Relaxed structures: Pm-3m HoMg(100) on I-42d AgAlTe2(101)

9 cells of HoMg(100) on 3 of AgAlTe2(101), with [010] along [1-3-1]; the film is strained by +3.6% and −2.1% in the plane and −0.9% along its normal. The learned potential PET-MAD placed the film on the substrate, for up to three pairs of terminations. DFT then relaxed up to 6 Å on each side of the interface, with the rest of the substrate held and the rest of the film rigid, and the same atoms of each slab alone.

The interface (24 Ag, 24 Al, 36 Ho, 36 Mg and 48 Te atoms), relaxed in r2SCAN+rVV10:
168
Lattice="9.5066 6.7986 0 -9.5066 6.7986 0 0 0 50.4" pbc="T T F"
Te -7.851 7.977 7.235
Te -1.513 7.977 7.235
Te 4.825 7.977 7.235
Te -4.704 5.383 8.193
Te 1.634 5.383 8.193
Te -1.535 12.182 8.193
Al -3.585 3.091 8.486
Al 2.753 3.091 8.486
Al -0.416 9.89 8.486
Al 0.004 0.51 9.111
Al -3.165 7.308 9.111
Al 3.173 7.308 9.111
Te -1.454 2.64 9.841
Te -4.623 9.439 9.841
Te 1.715 9.439 9.841
Ag -6.191 4.862 10.489
Ag 0.147 4.862 10.489
Ag 6.484 4.862 10.489
Te -8.073 6.777 11.261
Te -1.735 6.777 11.261
Te 4.602 6.777 11.261
Ag -6.358 8.859 11.94
Ag -0.02 8.859 11.94
Ag 6.318 8.859 11.94
Te -4.753 4.203 12.782
Te 1.584 4.203 12.782
Te -1.584 11.002 12.782
Al -3.169 6.212 13.37
Al 3.169 6.212 13.37
Al 0 13.011 13.37
Te -1.456 1.482 14.071
Te -4.625 8.281 14.071
Te 1.713 8.281 14.071
Al 0 3.551 14.771
Al -3.169 10.35 14.771
Al 3.169 10.35 14.771
Te -1.584 5.56 15.359
Te 4.753 5.56 15.359
Te 1.584 12.359 15.359
Ag -6.338 7.689 16.173
Ag 0 7.689 16.173
Ag 6.338 7.689 16.173
Te 1.456 2.959 16.874
Te -1.713 9.758 16.874
Te 4.625 9.758 16.874
Ag -3.169 5.028 17.575
Ag 3.169 5.028 17.575
Ag 0 11.827 17.575
Te -4.753 7.157 18.39
Te 1.584 7.157 18.39
Te 7.922 7.157 18.39
Al 0 2.368 18.977
Al -3.169 9.166 18.977
Al 3.169 9.166 18.977
Te -1.456 4.436 19.678
Te 4.882 4.436 19.678
Te 1.713 11.235 19.678
Al -6.338 6.505 20.379
Al 0 6.505 20.379
Al 6.338 6.505 20.379
Te 1.584 1.716 20.966
Te -1.584 8.514 20.966
Te 4.753 8.514 20.966
Ag -3.169 3.845 21.78
Ag 3.169 3.845 21.78
Ag 0 10.643 21.78
Te -4.882 5.913 22.481
Te 1.456 5.913 22.481
Te 7.794 5.913 22.481
Ag 0 1.184 23.182
Ag -3.169 7.982 23.182
Ag 3.169 7.982 23.182
Te -1.456 3.412 23.936
Te 1.574 10.097 23.941
Te -4.776 10.051 24.04
Al -6.472 5.39 24.505
Al 6.216 5.385 24.547
Al -0.022 5.519 24.618
Te -8.048 7.278 25.409
Te 4.849 7.46 25.421
Te -1.484 7.509 25.523
Al -3.118 2.756 25.807
Al 2.927 2.631 25.886
Al 0.065 9.617 26.018
Te -4.715 4.732 26.321
Te 1.94 5.048 26.281
Te -1.633 11.592 26.519
Te 1.637 10.107 28.235
Te -2.172 2.633 28.329
Ag 4.061 6.888 28.277
Ag -0.241 13.291 28.423
Ag -1.492 7.753 28.474
Te -6.322 8.715 28.484
Ag -3.59 11.011 28.539
Ag 0.68 4.943 28.694
Ag -4.343 6.001 28.715
Ho 4.456 9.847 29.506
Ho -7.161 6.004 29.844
Ho 6.557 6.789 29.844
Ho -0.934 10.556 29.838
Ho 1.277 7.529 29.876
Ho 0.4 2.233 29.968
Ho 3.421 4.597 30.006
Ho -1.839 5.328 30.051
Ho -3.829 8.416 30.174
Mg -4.548 5.636 31.673
Mg 3.966 7.303 31.689
Mg -0.299 13.207 31.682
Mg -2.441 2.639 31.794
Mg 0.78 4.91 31.763
Mg -1.228 7.96 31.847
Mg 1.863 10.183 31.756
Mg -3.425 11.047 31.82
Mg -6.588 8.69 31.922
Ho -0.775 10.605 33.536
Ho 0.215 2.279 33.573
Ho 3.437 4.588 33.56
Ho -1.881 5.312 33.578
Ho -7.168 6.052 33.558
Ho 6.591 6.835 33.572
Ho 1.352 7.554 33.571
Ho -3.934 8.319 33.603
Ho 4.474 9.856 33.558
Mg -2.383 2.667 35.389
Mg 0.786 4.934 35.389
Mg -4.496 5.689 35.389
Mg 3.955 7.2 35.389
Mg -1.327 7.955 35.389
Mg -6.608 8.711 35.389
Mg 1.842 10.221 35.389
Mg -3.439 10.977 35.389
Mg -0.271 13.243 35.389
Ho 0.258 2.29 37.255
Ho 3.426 4.556 37.255
Ho -1.855 5.311 37.255
Ho -7.136 6.067 37.255
Ho 6.595 6.822 37.255
Ho 1.314 7.578 37.255
Ho -3.968 8.333 37.255
Ho 4.483 9.844 37.255
Ho -0.799 10.599 37.255
Mg -2.384 2.667 39.126
Mg 0.784 4.933 39.126
Mg -4.497 5.689 39.126
Mg 3.953 7.199 39.126
Mg -1.328 7.955 39.126
Mg -6.609 8.71 39.126
Mg 1.841 10.221 39.126
Mg -3.441 10.976 39.126
Mg -0.272 13.243 39.126
Ho 0.257 2.288 41.036
Ho 3.426 4.554 41.036
Ho -1.855 5.309 41.036
Ho -7.137 6.064 41.036
Ho 6.595 6.82 41.036
Ho 1.313 7.575 41.036
Ho -3.968 8.331 41.036
Ho 4.482 9.841 41.036
Ho -0.799 10.597 41.036
Mg -2.385 2.665 42.988
Mg 0.784 4.931 42.988
Mg -4.498 5.686 42.988
Mg 3.953 7.197 42.988
Mg -1.329 7.953 42.988
Mg -6.61 8.708 42.988
Mg 1.84 10.219 42.988
Mg -3.442 10.974 42.988
Mg -0.273 13.24 42.988

The strained slab of Pm-3m HoMg(100) alone (36 Ho and 36 Mg atoms), relaxed in r2SCAN+rVV10:
72
Lattice="9.5066 6.7986 0 -9.5066 6.7986 0 0 0 26.88" pbc="T T F"
Ho 0.249 2.294 6.982
Ho 3.418 4.561 6.982
Ho -1.864 5.316 6.982
Ho -7.145 6.071 6.982
Ho 6.586 6.827 6.982
Ho 1.305 7.582 6.982
Ho -3.977 8.338 6.982
Ho 4.474 9.848 6.982
Ho -0.808 10.604 6.982
Mg -2.392 2.672 8.759
Mg 0.777 4.938 8.759
Mg -4.505 5.694 8.759
Mg 3.946 7.204 8.759
Mg -1.336 7.96 8.759
Mg -6.617 8.715 8.759
Mg 1.833 10.226 8.759
Mg -3.448 10.981 8.759
Mg -0.279 13.248 8.759
Ho 0.249 2.294 10.597
Ho 3.418 4.561 10.597
Ho -1.864 5.316 10.597
Ho -7.145 6.071 10.597
Ho 6.586 6.827 10.597
Ho 1.305 7.582 10.597
Ho -3.976 8.338 10.597
Ho 4.474 9.848 10.597
Ho -0.808 10.604 10.597
Mg -2.392 2.672 12.459
Mg 0.777 4.938 12.459
Mg -4.505 5.694 12.459
Mg 3.946 7.205 12.459
Mg -1.336 7.96 12.459
Mg -6.617 8.715 12.459
Mg 1.833 10.226 12.459
Mg -3.448 10.982 12.459
Mg -0.28 13.248 12.459
Ho 0.249 2.294 14.325
Ho 3.418 4.561 14.325
Ho -1.864 5.316 14.325
Ho -7.145 6.071 14.325
Ho 6.586 6.827 14.325
Ho 1.305 7.582 14.325
Ho -3.977 8.338 14.325
Ho 4.474 9.848 14.325
Ho -0.808 10.604 14.325
Mg -2.393 2.672 16.196
Mg 0.776 4.938 16.196
Mg -4.506 5.693 16.196
Mg 3.945 7.204 16.196
Mg -1.337 7.96 16.196
Mg -6.618 8.715 16.196
Mg 1.832 10.226 16.196
Mg -3.45 10.981 16.196
Mg -0.281 13.247 16.196
Ho 0.248 2.292 18.106
Ho 3.417 4.558 18.106
Ho -1.864 5.314 18.106
Ho -7.146 6.069 18.106
Ho 6.586 6.825 18.106
Ho 1.304 7.58 18.106
Ho -3.977 8.335 18.106
Ho 4.473 9.846 18.106
Ho -0.808 10.602 18.106
Mg -2.394 2.67 20.058
Mg 0.775 4.936 20.058
Mg -4.507 5.691 20.058
Mg 3.944 7.202 20.058
Mg -1.338 7.957 20.058
Mg -6.619 8.713 20.058
Mg 1.831 10.223 20.058
Mg -3.45 10.979 20.058
Mg -0.282 13.245 20.058

The interface (24 Ag, 24 Al, 36 Ho, 36 Mg and 48 Te atoms), relaxed in r2SCAN+rVV10:
168
Lattice="9.5066 6.7986 0 -9.5066 6.7986 0 0 0 50.4" pbc="T T F"
Te -2.223 3.923 7.367
Te 4.115 3.923 7.367
Te 0.946 10.721 7.367
Ag -0.236 2.425 8.185
Ag -3.405 9.223 8.185
Ag 2.933 9.223 8.185
Ag -6.717 5.281 8.837
Ag -0.379 5.281 8.837
Ag 5.958 5.281 8.837
Te -7.758 7.901 9.297
Te -1.42 7.901 9.297
Te 4.918 7.901 9.297
Al -3.079 3.264 9.714
Al 3.259 3.264 9.714
Al 0.09 10.063 9.714
Te -4.579 5.293 10.537
Te 1.759 5.293 10.537
Te -1.41 12.092 10.537
Al 0.016 0.611 11.216
Al -3.153 7.41 11.216
Al 3.185 7.41 11.216
Te -1.575 2.606 11.787
Te -4.743 9.405 11.787
Te 1.594 9.405 11.787
Ag -6.338 4.735 12.619
Ag 0 4.735 12.619
Ag 6.338 4.735 12.619
Te -8.051 6.804 13.32
Te -1.713 6.804 13.32
Te 4.625 6.804 13.32
Ag -6.338 8.873 14.021
Ag 0 8.873 14.021
Ag 6.338 8.873 14.021
Te -4.753 4.203 14.835
Te 1.584 4.203 14.835
Te -1.584 11.002 14.835
Al -3.169 6.212 15.422
Al 3.169 6.212 15.422
Al 0 13.011 15.422
Te -1.456 1.482 16.123
Te -4.625 8.281 16.123
Te 1.713 8.281 16.123
Al 0 3.551 16.824
Al -3.169 10.35 16.824
Al 3.169 10.35 16.824
Te -1.584 5.56 17.411
Te 4.753 5.56 17.411
Te 1.584 12.359 17.411
Ag -6.338 7.689 18.226
Ag 0 7.689 18.226
Ag 6.338 7.689 18.226
Te 1.456 2.959 18.927
Te -1.713 9.758 18.927
Te 4.625 9.758 18.927
Ag -3.169 5.028 19.628
Ag 3.169 5.028 19.628
Ag 0 11.827 19.628
Te -4.753 7.157 20.442
Te 1.584 7.157 20.442
Te 7.922 7.157 20.442
Al 0 2.368 21.03
Al -3.169 9.166 21.03
Al 3.169 9.166 21.03
Te -1.456 4.436 21.73
Te 4.882 4.436 21.73
Te 1.713 11.235 21.73
Al -6.338 6.505 22.431
Al 0 6.505 22.431
Al 6.338 6.505 22.431
Te 1.584 1.716 23.019
Te -1.584 8.514 23.019
Te 4.753 8.514 23.019
Ag -3.3 3.908 23.749
Ag -0.025 10.643 23.772
Ag 3.1 3.927 23.858
Te 7.922 6.004 24.431
Te -4.935 5.987 24.577
Te 1.404 5.985 24.616
Ag 3.088 8.089 25.224
Ag -0.057 1.4 25.308
Ag -2.861 7.826 25.411
Te -1.578 3.712 25.905
Te -4.644 9.923 25.908
Te 1.357 10.068 26.111
Al 6.3 5.189 26.334
Al -6.545 5.294 26.506
Al 0.093 5.661 27.015
Te 5.215 7.489 26.985
Al -1.777 1.51 27.389
Te -7.764 7.406 27.62
Te -2.532 6.9 28.113
Al 0.78 8.537 28.306
Te -1.314 11.857 28.272
Te -5.153 4.128 28.498
Te 2.922 5.34 28.567
Al -4.807 9.926 28.625
Ho -2.18 3.985 29.094
Ho 1.433 11.349 29.38
Ho -5.19 7.027 29.609
Ho 3.511 8.219 29.563
Ho 1.969 2.871 29.841
Ho 5.717 5.708 29.811
Ho 0.259 6.211 29.846
Ho -1.96 9.299 29.762
Ho -0.608 0.78 29.932
Mg 0.831 8.885 31.43
Mg -5.401 4.267 31.535
Mg 6.179 8.341 31.532
Mg -4.601 9.637 31.544
Mg 2.944 5.616 31.611
Mg -2.471 6.433 31.563
Mg -0.409 3.558 31.71
Mg -1.136 11.764 31.698
Mg -7.606 7.068 31.762
Ho 3.454 8.358 33.347
Ho 2.329 3.065 33.433
Ho 5.645 5.425 33.37
Ho 0.285 6.217 33.398
Ho -4.957 6.937 33.431
Ho -1.85 9.119 33.373
Ho 1.399 11.334 33.437
Ho -0.782 0.846 33.475
Ho -2.911 3.936 33.545
Mg -0.239 3.496 35.257
Mg -5.52 4.251 35.257
Mg 2.93 5.762 35.257
Mg -2.351 6.518 35.257
Mg -7.633 7.273 35.257
Mg 6.099 8.028 35.257
Mg 0.818 8.784 35.257
Mg -4.464 9.539 35.257
Mg -1.295 11.805 35.257
Ho -0.767 0.852 37.122
Ho 2.402 3.118 37.122
Ho -2.88 3.874 37.122
Ho 5.571 5.384 37.122
Ho 0.289 6.14 37.122
Ho -4.992 6.895 37.122
Ho 3.458 8.406 37.122
Ho -1.823 9.161 37.122
Ho 1.346 11.428 37.122
Mg -0.24 3.496 38.994
Mg -5.521 4.251 38.994
Mg 2.929 5.762 38.994
Mg -2.353 6.517 38.994
Mg -7.634 7.273 38.994
Mg 6.098 8.028 38.994
Mg 0.816 8.783 38.994
Mg -4.465 9.539 38.994
Mg -1.296 11.805 38.994
Ho -0.767 0.85 40.904
Ho 2.402 3.116 40.904
Ho -2.88 3.871 40.904
Ho 5.57 5.382 40.904
Ho 0.289 6.138 40.904
Ho -4.992 6.893 40.904
Ho 3.458 8.404 40.904
Ho -1.824 9.159 40.904
Ho 1.345 11.425 40.904
Mg -0.241 3.493 42.855
Mg -5.522 4.249 42.855
Mg 2.928 5.76 42.855
Mg -2.353 6.515 42.855
Mg -7.635 7.27 42.855
Mg 6.097 8.026 42.855
Mg 0.816 8.781 42.855
Mg -4.466 9.537 42.855
Mg -1.297 11.803 42.855

The interface (24 Ag, 24 Al, 36 Ho, 36 Mg and 48 Te atoms), relaxed in r2SCAN+rVV10:
168
Lattice="9.5066 6.7986 0 -9.5066 6.7986 0 0 0 50.4" pbc="T T F"
Te -7.851 7.977 7.469
Te -1.513 7.977 7.469
Te 4.825 7.977 7.469
Te -4.704 5.383 8.427
Te 1.634 5.383 8.427
Te -1.535 12.182 8.427
Al -3.585 3.091 8.721
Al 2.753 3.091 8.721
Al -0.416 9.89 8.721
Al 0.004 0.51 9.346
Al -3.165 7.308 9.346
Al 3.173 7.308 9.346
Te -1.454 2.64 10.075
Te -4.623 9.439 10.075
Te 1.715 9.439 10.075
Ag -6.191 4.862 10.724
Ag 0.147 4.862 10.724
Ag 6.484 4.862 10.724
Te -8.073 6.777 11.496
Te -1.735 6.777 11.496
Te 4.602 6.777 11.496
Ag -6.358 8.859 12.175
Ag -0.02 8.859 12.175
Ag 6.318 8.859 12.175
Te -4.753 4.203 13.017
Te 1.584 4.203 13.017
Te -1.584 11.002 13.017
Al -3.169 6.212 13.604
Al 3.169 6.212 13.604
Al 0 13.011 13.604
Te -1.456 1.482 14.305
Te -4.625 8.281 14.305
Te 1.713 8.281 14.305
Al 0 3.551 15.006
Al -3.169 10.35 15.006
Al 3.169 10.35 15.006
Te -1.584 5.56 15.593
Te 4.753 5.56 15.593
Te 1.584 12.359 15.593
Ag -6.338 7.689 16.408
Ag 0 7.689 16.408
Ag 6.338 7.689 16.408
Te 1.456 2.959 17.109
Te -1.713 9.758 17.109
Te 4.625 9.758 17.109
Ag -3.169 5.028 17.81
Ag 3.169 5.028 17.81
Ag 0 11.827 17.81
Te -4.753 7.157 18.624
Te 1.584 7.157 18.624
Te 7.922 7.157 18.624
Al 0 2.368 19.212
Al -3.169 9.166 19.212
Al 3.169 9.166 19.212
Te -1.456 4.436 19.912
Te 4.882 4.436 19.912
Te 1.713 11.235 19.912
Al -6.338 6.505 20.613
Al 0 6.505 20.613
Al 6.338 6.505 20.613
Te 1.584 1.716 21.2
Te -1.584 8.514 21.2
Te 4.753 8.514 21.2
Ag -3.169 3.845 22.015
Ag 3.169 3.845 22.015
Ag 0 10.643 22.015
Te -4.882 5.913 22.716
Te 1.456 5.913 22.716
Te 7.794 5.913 22.716
Ag 0 1.184 23.417
Ag -3.169 7.982 23.417
Ag 3.169 7.982 23.417
Te -1.527 3.345 24.178
Te -4.737 10.118 24.212
Te 1.594 10.122 24.169
Al -6.375 5.36 24.814
Al -0.072 5.433 24.788
Al 6.337 5.357 24.831
Te 4.932 7.476 25.515
Te -7.902 7.316 25.725
Te -1.622 7.364 25.659
Al 3.058 2.688 26.088
Al -0.07 9.443 26.075
Al -3.071 2.752 26.194
Te 1.746 4.894 26.592
Te -4.611 4.844 26.722
Te -1.552 11.502 26.794
Ag 3.808 6.972 28.048
Te 1.57 8.667 27.969
Te -1.473 2.007 28.188
Ag -2.365 6.712 28.519
Te -5.276 9.155 28.459
Ag -7.973 6.501 28.662
Ag 0.12 4.689 28.894
Ag 5.716 5.136 28.898
Ag 4.214 9.99 29.034
Mg -5.221 6.187 29.525
Mg -2.585 9.469 29.482
Mg 1.177 2.22 29.719
Mg 2.892 4.984 29.727
Mg 1.714 10.788 29.742
Mg -1.051 12.544 29.69
Mg -2.442 4.271 29.809
Mg -0.084 7.314 29.826
Mg 5.719 7.848 29.763
Ho 2.797 7.881 31.308
Ho -5.728 9.179 31.627
Ho -7.936 6.27 31.717
Ho -2.637 6.925 31.653
Ho -1.441 1.678 31.751
Ho -4.819 3.925 31.848
Ho 0.523 4.723 31.842
Ho 5.898 5.359 31.807
Ho -0.615 10.047 31.874
Mg -2.13 4.306 33.534
Mg 3.203 5.131 33.46
Mg 0.102 7.398 33.465
Mg 5.324 8.053 33.485
Mg 2.074 10.326 33.525
Mg 1.141 2.061 33.582
Mg -5.262 6.627 33.563
Mg -3.204 9.534 33.573
Mg -1.019 12.683 33.611
Ho -1.559 1.681 35.368
Ho -4.728 3.947 35.368
Ho 0.554 4.703 35.368
Ho 5.835 5.458 35.368
Ho -7.897 6.214 35.368
Ho -2.615 6.969 35.368
Ho 2.666 7.724 35.368
Ho -5.784 9.235 35.368
Ho -0.503 9.991 35.368
Mg 1.082 2.059 37.234
Mg -2.087 4.325 37.234
Mg 3.194 5.08 37.234
Mg -5.256 6.591 37.234
Mg 0.025 7.347 37.234
Mg 5.307 8.102 37.234
Mg -3.143 9.613 37.234
Mg 2.138 10.368 37.234
Mg -1.031 12.634 37.234
Ho -1.561 1.681 39.138
Ho -4.73 3.947 39.138
Ho 0.552 4.702 39.138
Ho 5.833 5.458 39.138
Ho -7.899 6.213 39.138
Ho -2.617 6.968 39.138
Ho 2.664 7.724 39.138
Ho -5.786 9.235 39.138
Ho -0.505 9.99 39.138
Mg 1.084 2.06 41.032
Mg -2.085 4.326 41.032
Mg 3.196 5.082 41.032
Mg -5.254 6.593 41.032
Mg 0.028 7.348 41.032
Mg 5.309 8.103 41.032
Mg -3.141 9.614 41.032
Mg 2.14 10.37 41.032
Mg -1.029 12.636 41.032
Ho -1.557 1.679 42.869
Ho -4.726 3.946 42.869
Ho 0.555 4.701 42.869
Ho 5.837 5.456 42.869
Ho -7.895 6.212 42.869
Ho -2.613 6.967 42.869
Ho 2.668 7.723 42.869
Ho -5.782 9.233 42.869
Ho -0.501 9.989 42.869

The strained slab of Pm-3m HoMg(100) alone (36 Ho and 36 Mg atoms), relaxed in r2SCAN+rVV10:
72
Lattice="9.5066 6.7986 0 -9.5066 6.7986 0 0 0 26.88" pbc="T T F"
Mg 1.069 2.077 6.849
Mg -2.101 4.34 6.847
Mg 3.182 5.095 6.848
Mg -5.267 6.615 6.846
Mg 0.014 7.368 6.846
Mg 5.296 8.121 6.847
Mg -3.16 9.628 6.847
Mg 2.121 10.384 6.846
Mg -1.041 12.655 6.847
Ho -1.572 1.7 8.833
Ho -4.743 3.967 8.832
Ho 0.539 4.723 8.833
Ho 5.822 5.476 8.833
Ho -7.908 6.231 8.834
Ho -2.628 6.986 8.833
Ho 2.654 7.742 8.832
Ho -5.797 9.252 8.834
Ho -0.517 10.01 8.833
Mg 1.068 2.078 10.699
Mg -2.102 4.343 10.699
Mg 3.181 5.099 10.699
Mg -5.269 6.61 10.7
Mg 0.012 7.367 10.699
Mg 5.293 8.121 10.698
Mg -3.157 9.631 10.7
Mg 2.124 10.385 10.699
Mg -1.044 12.653 10.699
Ho -1.573 1.7 12.56
Ho -4.742 3.966 12.56
Ho 0.54 4.721 12.56
Ho 5.821 5.477 12.56
Ho -7.911 6.232 12.56
Ho -2.629 6.988 12.56
Ho 2.652 7.743 12.56
Ho -5.798 9.254 12.56
Ho -0.517 10.009 12.56
Mg 1.068 2.078 14.426
Mg -2.101 4.344 14.426
Mg 3.18 5.099 14.426
Mg -5.27 6.61 14.426
Mg 0.011 7.365 14.426
Mg 5.293 8.121 14.426
Mg -3.157 9.632 14.426
Mg 2.124 10.387 14.426
Mg -1.045 12.653 14.426
Ho -1.575 1.699 16.33
Ho -4.744 3.966 16.33
Ho 0.538 4.721 16.33
Ho 5.819 5.476 16.33
Ho -7.913 6.232 16.33
Ho -2.631 6.987 16.33
Ho 2.65 7.743 16.33
Ho -5.8 9.253 16.33
Ho -0.519 10.009 16.33
Mg 1.07 2.079 18.224
Mg -2.099 4.345 18.224
Mg 3.182 5.101 18.224
Mg -5.268 6.611 18.224
Mg 0.014 7.367 18.224
Mg 5.295 8.122 18.224
Mg -3.155 9.633 18.224
Mg 2.126 10.388 18.224
Mg -1.043 12.655 18.224
Ho -1.571 1.698 20.061
Ho -4.74 3.964 20.061
Ho 0.542 4.72 20.061
Ho 5.823 5.475 20.061
Ho -7.909 6.231 20.061
Ho -2.627 6.986 20.061
Ho 2.654 7.741 20.061
Ho -5.796 9.252 20.061
Ho -0.515 10.008 20.061
